Relaxed point defects in CaO (Fm-3m)

Each is one defect in a periodic cell, named by the atoms that it adds and removes. Nearby atoms may have rearranged, and its site needn't be the most stable one. Unless it was free, the lattice is the bulk crystal's, which may come from another functional.

Zr in place of one Ca atom (Ca26O27Zr, charge +2), loosely relaxed in r2SCAN:
54
Lattice="-7.1919 0 7.1919 0 7.1919 7.1919 -7.1919 7.1919 0" pbc="T T T"
Zr -7.187 7.19 0.007
O -7.19 7.194 2.162
Ca -4.789 2.399 2.398
O -2.387 2.389 2.383
O -4.801 4.802 2.385
Ca -2.399 4.791 2.397
O -4.8 2.39 4.8
Ca -2.397 2.401 4.785
O -7.189 4.799 4.793
Ca -4.789 4.793 4.788
O -2.387 4.804 4.799
O -9.58 7.192 4.798
Ca -7.19 7.19 4.808
O -4.799 7.192 4.793
O -7.189 9.58 4.796
O -7.19 2.157 7.184
Ca -4.776 2.414 7.191
Ca -11.965 4.775 7.189
O -9.58 4.802 7.188
Ca -7.189 4.808 7.184
O -4.799 4.801 7.187
Ca -2.412 4.778 7.189
O -12.221 7.192 7.181
Ca -9.57 7.194 7.189
O -7.188 7.19 7.19
Ca -4.807 7.191 7.184
O -2.154 7.192 7.185
O -9.582 9.583 7.185
Ca -7.192 9.573 7.187
O -4.8 9.582 7.189
O -7.19 12.224 7.181
Ca -7.19 2.417 9.601
O -7.191 4.804 9.575
Ca -11.968 7.191 9.597
O -9.581 7.191 9.579
Ca -7.191 7.195 9.574
O -4.799 7.191 9.574
Ca -2.412 7.191 9.602
O -11.992 9.581 9.579
Ca -9.59 9.591 9.585
O -7.19 9.585 9.578
Ca -11.983 11.982 9.587
O -9.581 11.993 9.577
Ca -7.191 11.973 9.598
Ca -7.19 4.771 11.958
Ca -9.607 7.192 11.962
Ca -4.771 7.194 11.958
Ca -11.981 9.593 11.98
O -9.578 9.581 11.989
Ca -7.189 9.607 11.962
O -11.993 11.997 11.991
Ca -9.59 11.984 11.979
O -7.189 7.189 12.228
Ca -9.607 9.609 14.379

Zr in place of one Ca atom (Ca26O27Zr, atomic moments summing to 1.3 μB), relaxed in r2SCAN:
54
Lattice="-7.1919 0 7.1919 0 7.1919 7.1919 -7.1919 7.1919 0" pbc="T T T"
O -2.397 2.397 2.389
Ca -7.187 4.811 2.391
O -4.79 4.794 2.389
Ca -9.572 7.193 2.394
O -7.19 7.192 2.388
Ca -4.808 7.191 2.395
Ca -7.192 9.573 2.391
O -4.793 2.397 4.794
Ca -2.393 2.395 4.785
O -7.19 4.79 4.802
Ca -4.796 4.797 4.785
O -2.395 4.795 4.794
O -9.592 7.192 4.803
Ca -7.189 7.192 4.787
O -4.787 7.192 4.803
O -7.19 9.593 4.802
O -7.187 2.298 7.187
Ca -9.592 2.406 7.189
Ca -4.784 2.407 7.186
O -9.588 4.797 7.185
Ca -7.191 4.794 7.187
O -4.794 4.798 7.188
Ca -2.404 4.784 7.186
O -12.098 7.194 7.187
Ca -9.585 7.191 7.187
O -7.189 7.192 7.187
Ca -4.795 7.192 7.188
O -2.281 7.19 7.187
O -9.585 9.586 7.188
Ca -7.188 9.589 7.187
O -4.792 9.586 7.186
O -7.192 12.086 7.187
Ca -9.584 4.795 9.588
O -7.189 4.791 9.572
Ca -4.794 4.797 9.592
O -9.592 7.191 9.571
Ca -7.19 7.192 9.588
O -4.787 7.193 9.572
O -11.985 9.589 9.577
Ca -9.585 9.586 9.592
O -7.19 9.593 9.572
Ca -4.795 9.588 9.588
O -9.586 11.986 9.577
Ca -7.189 4.81 11.984
Ca -9.571 7.194 11.979
O -7.189 7.191 11.987
Ca -4.807 7.19 11.98
Ca -11.987 9.587 11.975
O -9.589 9.59 11.987
Ca -7.192 9.573 11.983
O -11.983 11.985 11.987
Ca -9.585 11.989 11.975
Zr -7.189 7.192 14.379
Ca -11.979 11.978 14.38

Zr in place of one Ca atom (Ca26O27Zr, charge -2, atomic moments summing to 1.3 μB), loosely relaxed in r2SCAN:
54
Lattice="-7.1919 0 7.1919 0 7.1919 7.1919 -7.1919 7.1919 0" pbc="T T T"
Ca -2.373 0 2.373
O -2.4 2.402 2.402
Ca -7.19 4.818 2.372
O -4.788 4.789 2.401
O -7.189 7.193 2.391
O -4.786 2.402 4.785
Ca -9.588 4.797 4.792
O -7.192 4.796 4.794
Ca -4.796 4.798 4.792
O -2.402 4.79 4.786
O -9.583 7.191 4.794
Ca -7.189 7.191 4.787
O -4.796 7.194 4.795
Ca -9.584 9.586 4.792
O -7.188 9.586 4.794
O -7.197 2.405 7.187
Ca -4.818 2.374 7.185
Ca -12.003 4.817 7.189
O -9.581 4.796 7.186
Ca -7.188 4.801 7.186
O -4.796 4.8 7.19
Ca -2.369 4.818 7.186
O -11.974 7.186 7.187
Ca -9.585 7.19 7.186
O -7.191 7.192 7.188
Ca -4.796 7.193 7.187
O -2.407 7.198 7.186
O -9.582 9.583 7.19
Ca -7.19 9.584 7.187
O -4.798 9.587 7.185
Ca -2.376 9.567 7.19
O -7.183 11.979 7.187
Ca -7.19 2.375 9.565
Ca -9.588 4.797 9.58
O -7.191 4.797 9.578
Ca -4.795 4.796 9.588
Ca -12.005 7.19 9.566
O -9.583 7.191 9.577
Ca -7.189 7.193 9.588
O -4.795 7.192 9.578
O -11.979 9.592 9.585
Ca -9.585 9.586 9.589
O -7.189 9.587 9.579
Ca -4.793 9.586 9.58
O -9.593 11.982 9.586
Ca -7.191 4.817 12.001
Ca -9.566 7.192 11.999
O -7.19 7.191 11.983
Ca -4.814 7.192 12
Ca -11.983 9.587 11.983
O -9.591 9.594 11.978
Ca -7.188 9.565 12.001
O -11.981 11.982 11.977
Zr -7.19 7.193 14.379

Zr in place of one Ca atom (Ca26O27Zr, charge -4), loosely relaxed in r2SCAN:
54
Lattice="-7.1919 0 7.1919 0 7.1919 7.1919 -7.1919 7.1919 0" pbc="T T T"
O -2.406 2.405 2.407
O -4.774 4.776 2.405
O -7.183 7.183 2.411
O -4.778 2.402 4.782
Ca -9.578 4.791 4.792
O -7.189 4.796 4.788
Ca -4.791 4.79 4.79
O -2.401 4.778 4.782
O -9.572 7.182 4.789
Ca -7.183 7.183 4.774
O -4.793 7.189 4.789
Ca -9.58 9.582 4.792
O -7.182 9.569 4.789
Ca -4.793 9.58 4.792
O -7.194 2.454 7.181
O -9.575 4.793 7.185
Ca -7.178 4.782 7.182
O -4.798 4.801 7.183
O -11.926 7.17 7.181
Ca -9.584 7.188 7.183
O -7.183 7.182 7.182
Ca -4.78 7.178 7.182
O -2.438 7.194 7.182
Ca -12.022 9.535 7.185
O -9.567 9.565 7.184
Ca -7.186 9.581 7.183
O -4.787 9.571 7.185
O -7.169 11.907 7.181
Ca -9.532 12.021 7.185
Ca -7.186 2.349 9.536
Ca -12.014 7.188 9.542
Ca -7.187 12.017 9.536
Ca -9.544 14.378 9.542
Ca -9.578 4.792 9.579
O -7.189 4.797 9.574
Ca -4.791 4.79 9.576
O -9.574 7.183 9.575
Ca -7.184 7.184 9.59
O -4.794 7.189 9.574
O -11.97 9.594 9.589
Ca -9.581 9.582 9.578
O -7.182 9.571 9.575
Ca -4.794 9.58 9.579
O -9.593 11.971 9.589
Ca -9.543 7.185 12.014
O -7.182 7.182 11.954
Ca -7.185 9.54 12.018
O -9.597 9.597 11.963
Ca -14.378 12.016 12.018
O -11.966 11.967 11.961
Ca -12.013 14.379 12.013
Ca -9.53 9.534 14.377
Ca -12.023 12.021 14.375
Zr -14.373 14.371 14.374

Zr in place of one Ca atom (Ca26O27Zr, charge -3, atomic moments summing to 0.8 μB), loosely relaxed in r2SCAN:
54
Lattice="-7.1919 0 7.1919 0 7.1919 7.1919 -7.1919 7.1919 0" pbc="T T T"
Ca -2.365 0.009 2.364
O -2.402 2.411 2.401
Ca -7.187 4.833 2.361
O -4.784 4.794 2.4
O -7.187 7.2 2.409
Ca -4.815 0.007 4.808
O -4.784 2.412 4.782
Ca -2.388 2.4 4.788
Ca -9.583 4.803 4.788
O -7.191 4.805 4.792
Ca -4.797 4.806 4.785
O -2.401 4.795 4.782
O -9.58 7.197 4.791
Ca -7.185 7.198 4.781
O -4.791 7.2 4.793
O -7.186 9.591 4.792
Ca -9.556 2.374 7.186
O -7.19 2.432 7.18
Ca -4.817 2.375 7.182
Ca -12.009 4.828 7.186
O -9.581 4.805 7.183
Ca -7.186 4.803 7.181
O -4.793 4.806 7.183
Ca -2.364 4.827 7.182
O -11.97 7.194 7.183
Ca -9.583 7.197 7.181
O -7.188 7.197 7.181
Ca -4.793 7.198 7.183
O -2.405 7.199 7.181
O -9.58 9.589 7.186
Ca -7.187 9.588 7.181
O -4.792 9.591 7.182
O -7.183 11.96 7.181
Ca -7.19 2.376 9.552
Ca -9.583 4.803 9.578
O -7.191 4.808 9.57
Ca -4.797 4.803 9.583
Ca -12.009 7.197 9.557
O -9.582 7.197 9.571
Ca -7.187 7.201 9.581
O -4.792 7.198 9.572
O -11.976 9.601 9.583
Ca -9.581 9.592 9.584
O -7.188 9.593 9.569
Ca -4.796 9.593 9.577
O -9.592 11.988 9.582
Ca -7.189 4.831 12.001
Ca -9.556 7.2 11.998
O -7.186 7.198 11.952
Ca -11.986 9.594 11.979
O -9.593 9.602 11.97
Ca -7.189 9.565 11.999
O -11.977 11.987 11.97
Zr -7.187 7.195 14.373

Zr in place of one Ca atom (Ca26O27Zr, charge -1, atomic moments summing to 1.8 μB), loosely relaxed in r2SCAN:
54
Lattice="-7.1919 0 7.1919 0 7.1919 7.1919 -7.1919 7.1919 0" pbc="T T T"
O -2.401 2.401 2.4
O -4.787 4.79 2.4
O -7.19 7.192 2.373
Ca -7.19 2.378 4.811
O -4.788 2.4 4.787
Ca -9.586 4.795 4.792
O -7.191 4.799 4.791
Ca -4.794 4.795 4.793
O -2.399 4.791 4.787
O -9.584 7.191 4.792
Ca -7.19 7.192 4.788
O -4.795 7.193 4.792
Ca -9.586 9.589 4.793
O -7.189 9.585 4.792
Ca -9.565 2.377 7.188
O -7.195 2.407 7.187
Ca -4.814 2.376 7.187
O -9.584 4.8 7.187
Ca -7.188 4.799 7.187
O -4.797 4.8 7.188
Ca -2.373 4.816 7.187
O -11.989 7.186 7.187
Ca -9.584 7.195 7.188
O -7.189 7.192 7.185
Ca -4.794 7.189 7.188
O -2.389 7.197 7.187
O -9.583 9.584 7.188
Ca -7.192 9.585 7.188
O -4.795 9.583 7.187
O -7.185 11.977 7.187
Ca -7.19 2.378 9.564
Ca -9.585 4.795 9.582
O -7.191 4.799 9.583
Ca -4.794 4.795 9.583
Ca -12.001 7.192 9.567
O -9.585 7.191 9.583
Ca -7.19 7.192 9.582
O -4.795 7.193 9.583
Ca -2.379 7.191 9.567
O -11.981 9.593 9.587
Ca -9.586 9.588 9.583
O -7.189 9.585 9.583
Ca -4.795 9.589 9.582
O -9.591 11.983 9.587
Ca -7.19 12.006 9.564
Ca -7.19 4.813 12.003
Ca -9.57 7.192 11.999
O -7.19 7.191 11.997
Ca -4.809 7.192 11.999
Ca -11.986 9.588 11.984
O -9.592 9.593 11.975
O -11.98 11.982 11.975
Zr -7.189 7.192 14.376
Ca -12.006 12.006 14.38

Zr in place of one Ca atom (Ca26O27Zr, charge +1, atomic moments summing to 0.6 μB), loosely relaxed in r2SCAN:
54
Lattice="-7.1919 0 7.1919 0 7.1919 7.1919 -7.1919 7.1919 0" pbc="T T T"
O -7.19 7.193 2.257
Ca -4.785 2.397 2.401
O -2.388 2.394 2.386
Ca -7.19 4.789 2.405
O -4.8 4.796 2.388
Ca -2.402 4.793 2.401
O -4.799 2.395 4.799
Ca -2.401 2.398 4.783
O -7.189 4.794 4.797
Ca -4.786 4.795 4.785
O -2.388 4.797 4.799
O -9.582 7.192 4.796
Ca -7.19 7.19 4.791
O -4.798 7.192 4.793
O -7.19 9.586 4.799
O -7.192 2.167 7.186
Ca -11.967 4.787 7.188
O -9.576 4.796 7.189
Ca -7.19 4.819 7.184
O -4.802 4.795 7.189
Ca -2.41 4.791 7.188
O -12.12 7.188 7.185
Ca -9.586 7.192 7.187
O -7.189 7.191 7.19
Ca -4.792 7.192 7.183
O -2.258 7.196 7.187
Ca -11.97 9.594 7.189
O -9.578 9.589 7.187
Ca -7.19 9.563 7.186
O -4.804 9.588 7.189
Ca -2.412 9.596 7.186
O -7.187 12.216 7.185
O -7.189 4.798 9.571
Ca -11.987 7.191 9.579
O -9.582 7.192 9.578
Ca -7.19 7.194 9.59
O -4.798 7.19 9.574
Ca -2.393 7.191 9.582
Ca -14.381 9.598 9.598
O -11.991 9.585 9.578
Ca -9.593 9.589 9.591
O -7.19 9.589 9.573
Ca -11.978 11.985 9.593
O -9.58 11.989 9.578
Ca -7.19 4.787 11.964
Ca -9.584 7.191 11.985
Ca -4.796 7.193 11.981
Ca -11.977 9.591 11.978
O -9.579 9.586 11.987
Ca -7.189 9.593 11.965
O -11.992 11.99 11.989
Ca -9.594 11.986 11.977
O -7.19 7.191 12.119
Zr -7.189 7.191 14.379

Zr in place of one Ca atom (Ca26O27Zr, charge +2), relaxed in HSE06:
54
Lattice="-7.1919 0 7.1919 0 7.1919 7.1919 -7.1919 7.1919 0" pbc="T T T"
O -7.19 7.192 2.147
Ca -4.786 2.403 2.399
O -2.384 2.386 2.381
O -4.803 4.805 2.382
Ca -2.401 4.787 2.399
O -4.803 2.386 4.801
Ca -2.402 2.404 4.783
O -7.19 4.801 4.795
Ca -4.786 4.788 4.784
O -2.384 4.805 4.801
O -9.58 7.192 4.796
Ca -7.19 7.191 4.819
O -4.799 7.192 4.795
O -7.19 9.582 4.796
O -7.189 2.149 7.186
Ca -4.775 2.415 7.188
O -9.581 4.801 7.187
Ca -7.189 4.822 7.186
O -4.799 4.801 7.187
Ca -2.413 4.777 7.188
Zr -14.381 7.192 7.191
O -12.233 7.193 7.186
Ca -9.559 7.192 7.187
O -7.189 7.192 7.189
Ca -4.82 7.192 7.186
O -2.146 7.191 7.186
O -9.58 9.582 7.187
Ca -7.19 9.562 7.187
O -4.799 9.583 7.187
O -7.191 12.235 7.186
Ca -7.19 2.416 9.602
O -7.189 4.802 9.577
Ca -11.966 7.191 9.601
O -9.58 7.192 9.577
Ca -7.19 7.192 9.56
O -4.8 7.191 9.577
Ca -2.414 7.192 9.602
O -11.995 9.578 9.574
Ca -9.593 9.595 9.59
O -7.19 9.583 9.578
Ca -11.978 11.98 9.591
O -9.576 11.997 9.574
Ca -7.189 11.968 9.601
Ca -7.189 4.776 11.962
Ca -9.606 7.192 11.963
Ca -4.774 7.192 11.962
Ca -11.978 9.596 11.976
O -9.576 9.578 11.993
Ca -7.19 9.607 11.963
O -11.995 11.997 11.993
Ca -9.594 11.98 11.975
O -7.19 7.192 12.232
Ca -9.606 9.608 14.379
Ca -11.966 11.968 14.38

Zr in place of one Ca atom (Ca26O27Zr, charge +1, atomic moments summing to 0.7 μB), relaxed in HSE06:
54
Lattice="-7.1919 0 7.1919 0 7.1919 7.1919 -7.1919 7.1919 0" pbc="T T T"
O -7.19 7.193 2.308
Ca -4.785 2.394 2.401
O -2.387 2.397 2.383
Ca -7.19 4.793 2.415
O -4.8 4.794 2.385
Ca -2.402 4.796 2.4
Ca -7.19 9.594 2.417
O -4.801 2.398 4.8
Ca -2.401 2.394 4.782
O -7.189 4.79 4.803
Ca -4.786 4.798 4.785
O -2.386 4.795 4.799
O -9.58 7.191 4.798
Ca -7.19 7.19 4.796
O -4.8 7.193 4.795
O -7.189 9.591 4.805
O -7.19 2.147 7.187
Ca -11.959 4.792 7.187
O -9.571 4.791 7.188
Ca -7.189 4.822 7.184
O -4.808 4.79 7.188
Ca -2.42 4.792 7.187
Zr -14.381 7.191 7.19
O -12.071 7.191 7.185
Ca -9.582 7.193 7.186
O -7.189 7.191 7.19
Ca -4.796 7.192 7.184
O -2.307 7.193 7.188
Ca -11.961 9.592 7.188
O -9.572 9.594 7.186
Ca -7.191 9.561 7.186
O -4.809 9.593 7.189
Ca -2.421 9.592 7.186
O -7.19 12.235 7.186
O -7.19 4.792 9.567
Ca -11.992 7.191 9.574
O -9.58 7.191 9.576
Ca -7.19 7.193 9.585
O -4.8 7.191 9.573
Ca -2.387 7.192 9.576
O -11.993 9.588 9.577
Ca -9.593 9.586 9.59
O -7.189 9.594 9.568
Ca -11.978 11.988 9.592
O -9.579 11.986 9.576
Ca -7.189 4.79 11.955
Ca -9.58 7.192 11.99
Ca -4.801 7.193 11.987
Ca -11.977 9.588 11.977
O -9.579 9.589 11.988
Ca -7.19 9.592 11.957
O -11.992 11.987 11.99
Ca -9.594 11.989 11.976
O -7.19 7.191 12.073

Zr in place of one Ca atom (Ca26O27Zr, atomic moments summing to 1.2 μB), relaxed in HSE06:
54
Lattice="-7.1919 0 7.1919 0 7.1919 7.1919 -7.1919 7.1919 0" pbc="T T T"
Ca -4.795 2.396 2.398
O -2.398 2.398 2.39
Ca -7.188 4.818 2.386
O -4.79 4.794 2.389
Ca -9.565 7.191 2.387
O -7.191 7.192 2.415
Ca -4.815 7.192 2.388
Ca -7.191 9.567 2.386
O -4.792 2.397 4.794
Ca -2.394 2.397 4.784
O -7.189 4.791 4.805
Ca -4.794 4.795 4.783
O -2.396 4.794 4.794
O -9.591 7.193 4.805
Ca -7.189 7.192 4.792
O -4.788 7.191 4.805
O -7.19 9.592 4.805
O -7.188 2.31 7.187
Ca -9.591 2.403 7.189
Ca -4.786 2.403 7.185
O -9.586 4.797 7.186
Ca -7.192 4.796 7.187
O -4.796 4.798 7.188
Ca -2.402 4.788 7.185
O -12.08 7.193 7.187
Ca -9.585 7.191 7.187
O -7.19 7.192 7.187
Ca -4.795 7.192 7.188
O -2.299 7.191 7.187
O -9.584 9.586 7.189
Ca -7.188 9.588 7.187
O -4.793 9.586 7.185
O -7.192 12.074 7.187
Ca -9.584 4.795 9.591
O -7.188 4.791 9.57
O -9.591 7.192 9.569
Ca -7.19 7.192 9.583
O -4.789 7.192 9.57
O -11.984 9.59 9.577
Ca -9.587 9.587 9.594
O -7.191 9.592 9.569
Ca -11.985 11.988 9.594
O -9.587 11.985 9.577
Ca -7.189 4.817 11.988
Ca -9.564 7.193 11.986
O -7.189 7.191 11.959
Ca -4.814 7.191 11.987
Ca -11.987 9.587 11.972
O -9.589 9.591 11.988
Ca -7.191 9.566 11.988
O -11.982 11.985 11.987
Ca -9.585 11.988 11.973
Zr -7.19 7.192 14.379
Ca -11.98 11.98 14.38

Zr in place of one Ca atom (Ca26O27Zr, charge -1, atomic moments summing to 1.7 μB), relaxed in HSE06:
54
Lattice="-7.1919 0 7.1919 0 7.1919 7.1919 -7.1919 7.1919 0" pbc="T T T"
O -2.4 2.4 2.4
O -4.788 4.791 2.4
O -7.19 7.192 2.423
Ca -4.814 0.001 4.812
Ca -7.189 2.375 4.813
O -4.788 2.401 4.786
Ca -9.586 4.795 4.792
O -7.191 4.799 4.793
Ca -4.796 4.797 4.793
O -2.4 4.791 4.786
O -9.584 7.19 4.793
Ca -7.19 7.192 4.788
O -4.796 7.193 4.793
Ca -9.584 9.587 4.793
O -7.188 9.585 4.793
Ca -9.563 2.375 7.188
O -7.192 2.435 7.187
Ca -4.815 2.374 7.187
O -9.584 4.799 7.186
Ca -7.188 4.795 7.188
O -4.797 4.799 7.188
Ca -2.373 4.818 7.187
O -11.951 7.188 7.188
Ca -9.586 7.195 7.188
O -7.189 7.192 7.185
Ca -4.792 7.189 7.188
O -2.428 7.195 7.187
O -9.582 9.585 7.188
Ca -7.191 9.588 7.188
O -4.795 9.584 7.186
O -7.188 11.948 7.187
Ca -7.19 2.374 9.562
Ca -9.585 4.794 9.58
O -7.19 4.799 9.582
Ca -4.795 4.797 9.583
Ca -12.006 7.193 9.564
O -9.584 7.19 9.582
Ca -7.19 7.192 9.582
O -4.796 7.194 9.582
Ca -2.374 7.19 9.563
O -11.98 9.593 9.587
Ca -9.585 9.586 9.582
O -7.189 9.585 9.582
Ca -4.795 9.589 9.58
O -9.591 11.982 9.587
Ca -7.19 12.01 9.562
O -7.19 7.192 11.948
Ca -7.191 4.817 12.006
Ca -9.566 7.191 12.004
Ca -11.986 9.588 11.983
O -9.591 9.592 11.977
O -11.981 11.983 11.977
Zr -7.189 7.192 14.377
Ca -12.008 12.009 14.381

Zr in place of one Ca atom (Ca26O27Zr, charge -2, atomic moments summing to 1.3 μB), relaxed in HSE06:
54
Lattice="-7.1919 0 7.1919 0 7.1919 7.1919 -7.1919 7.1919 0" pbc="T T T"
Ca -2.365 0.001 2.363
O -2.402 2.404 2.404
Ca -7.19 4.829 2.366
O -4.786 4.786 2.404
O -7.189 7.192 2.439
Ca -7.19 9.556 2.366
O -4.784 2.404 4.783
O -7.193 4.795 4.796
Ca -4.797 4.8 4.794
O -2.404 4.789 4.784
O -9.582 7.19 4.795
Ca -7.189 7.19 4.786
O -4.797 7.195 4.796
Ca -9.583 9.585 4.794
O -7.187 9.587 4.796
O -7.191 2.435 7.187
Ca -4.821 2.367 7.183
Ca -12.01 4.831 7.19
O -9.577 4.794 7.185
Ca -7.184 4.791 7.186
O -4.796 4.799 7.191
Ca -2.365 4.824 7.184
O -11.936 7.192 7.187
Ca -9.592 7.191 7.185
O -7.191 7.192 7.189
Ca -4.791 7.192 7.187
O -2.445 7.191 7.186
O -9.582 9.584 7.191
Ca -7.194 9.593 7.186
O -4.801 9.589 7.184
Ca -2.368 9.552 7.191
O -7.188 11.949 7.187
Ca -9.588 4.797 9.582
O -7.192 4.797 9.576
Ca -4.796 4.797 9.588
Ca -12.013 7.19 9.556
O -9.581 7.19 9.576
Ca -7.188 7.193 9.592
O -4.796 7.193 9.577
O -11.978 9.594 9.584
Ca -9.585 9.585 9.589
O -7.189 9.588 9.576
Ca -4.793 9.585 9.58
O -9.594 11.98 9.585
O -7.19 7.191 11.937
Ca -7.191 4.827 12.008
Ca -9.557 7.193 12.009
Ca -4.822 7.192 12.01
Ca -11.983 9.588 11.979
O -9.592 9.596 11.977
Ca -7.188 9.554 12.008
O -11.98 11.981 11.977
Ca -9.589 11.989 11.98
Zr -7.19 7.192 14.379

Zr in place of one Ca atom (Ca26O27Zr, charge -4), relaxed in HSE06:
54
Lattice="-7.1919 0 7.1919 0 7.1919 7.1919 -7.1919 7.1919 0" pbc="T T T"
O -2.409 2.408 2.412
O -4.77 4.772 2.41
O -7.183 7.183 2.464
O -4.773 2.407 4.778
Ca -9.579 4.79 4.792
O -7.189 4.799 4.793
Ca -4.792 4.791 4.79
O -2.407 4.774 4.778
O -9.568 7.182 4.793
Ca -7.181 7.181 4.774
O -4.795 7.189 4.793
Ca -9.579 9.581 4.791
O -7.182 9.565 4.793
Ca -4.792 9.582 4.792
O -7.193 2.504 7.181
O -9.573 4.797 7.186
Ca -7.179 4.786 7.181
O -4.803 4.806 7.182
O -11.881 7.172 7.182
Ca -9.585 7.185 7.181
O -7.183 7.182 7.183
Ca -4.781 7.179 7.181
O -2.482 7.193 7.181
Ca -12.037 9.52 7.186
O -9.56 9.559 7.184
Ca -7.183 9.578 7.181
O -4.791 9.568 7.186
O -7.172 11.858 7.182
Ca -9.518 12.036 7.186
Ca -7.186 2.332 9.519
Ca -12.03 7.187 9.527
Ca -7.186 12.034 9.52
Ca -9.529 14.378 9.526
Ca -9.578 4.79 9.58
O -7.188 4.801 9.57
Ca -4.791 4.79 9.575
O -9.569 7.182 9.57
Ca -7.183 7.183 9.592
O -4.797 7.189 9.571
O -11.966 9.599 9.594
Ca -9.58 9.582 9.577
O -7.183 9.566 9.57
Ca -4.792 9.581 9.58
O -9.598 11.966 9.594
O -7.182 7.183 11.9
Ca -9.527 7.185 12.028
Ca -7.185 9.523 12.035
O -9.601 9.6 11.957
Ca -14.379 12.034 12.036
O -11.963 11.964 11.955
Ca -12.029 14.38 12.029
Ca -9.516 9.52 14.376
Ca -12.04 12.037 14.374
Zr -14.372 14.37 14.373

Zr in place of one Ca atom (Ca26O27Zr, charge -3, atomic moments summing to 0.7 μB), relaxed in HSE06:
54
Lattice="-7.1919 0 7.1919 0 7.1919 7.1919 -7.1919 7.1919 0" pbc="T T T"
Ca -7.187 4.852 2.348
Ca -2.348 0.008 2.351
O -2.405 2.414 2.407
O -4.779 4.788 2.405
O -7.188 7.2 2.464
O -4.779 2.416 4.777
Ca -9.584 4.803 4.785
O -7.191 4.804 4.796
Ca -4.799 4.806 4.787
O -2.407 4.79 4.778
O -9.58 7.198 4.794
Ca -7.184 7.198 4.779
O -4.789 7.2 4.798
Ca -9.579 9.591 4.789
O -7.187 9.59 4.794
Ca -9.541 2.362 7.188
Ca -4.833 2.362 7.18
O -7.19 2.468 7.18
Ca -12.023 4.842 7.185
O -9.579 4.808 7.181
Ca -7.185 4.793 7.181
O -4.792 4.808 7.185
Ca -2.348 4.841 7.181
O -11.937 7.197 7.184
Ca -9.596 7.199 7.179
O -7.19 7.195 7.183
Ca -4.784 7.199 7.183
O -2.441 7.198 7.18
O -9.581 9.589 7.187
Ca -7.187 9.597 7.179
O -4.793 9.589 7.18
O -7.184 11.924 7.183
Ca -7.189 2.358 9.537
Ca -12.027 7.196 9.547
Ca -9.581 4.803 9.577
O -7.189 4.808 9.567
Ca -4.796 4.802 9.584
O -9.582 7.197 9.564
Ca -7.187 7.202 9.587
O -4.792 7.196 9.569
O -11.971 9.605 9.584
Ca -9.581 9.592 9.587
O -7.188 9.594 9.565
Ca -4.795 9.59 9.576
O -9.597 11.982 9.585
O -7.186 7.197 11.9
Ca -7.189 4.848 12.016
Ca -9.537 7.199 12.007
Ca -4.833 7.2 12.013
Ca -7.188 9.545 12.014
Ca -11.986 9.594 11.976
O -9.596 9.607 11.968
O -11.973 11.984 11.966
Zr -7.188 7.196 14.373
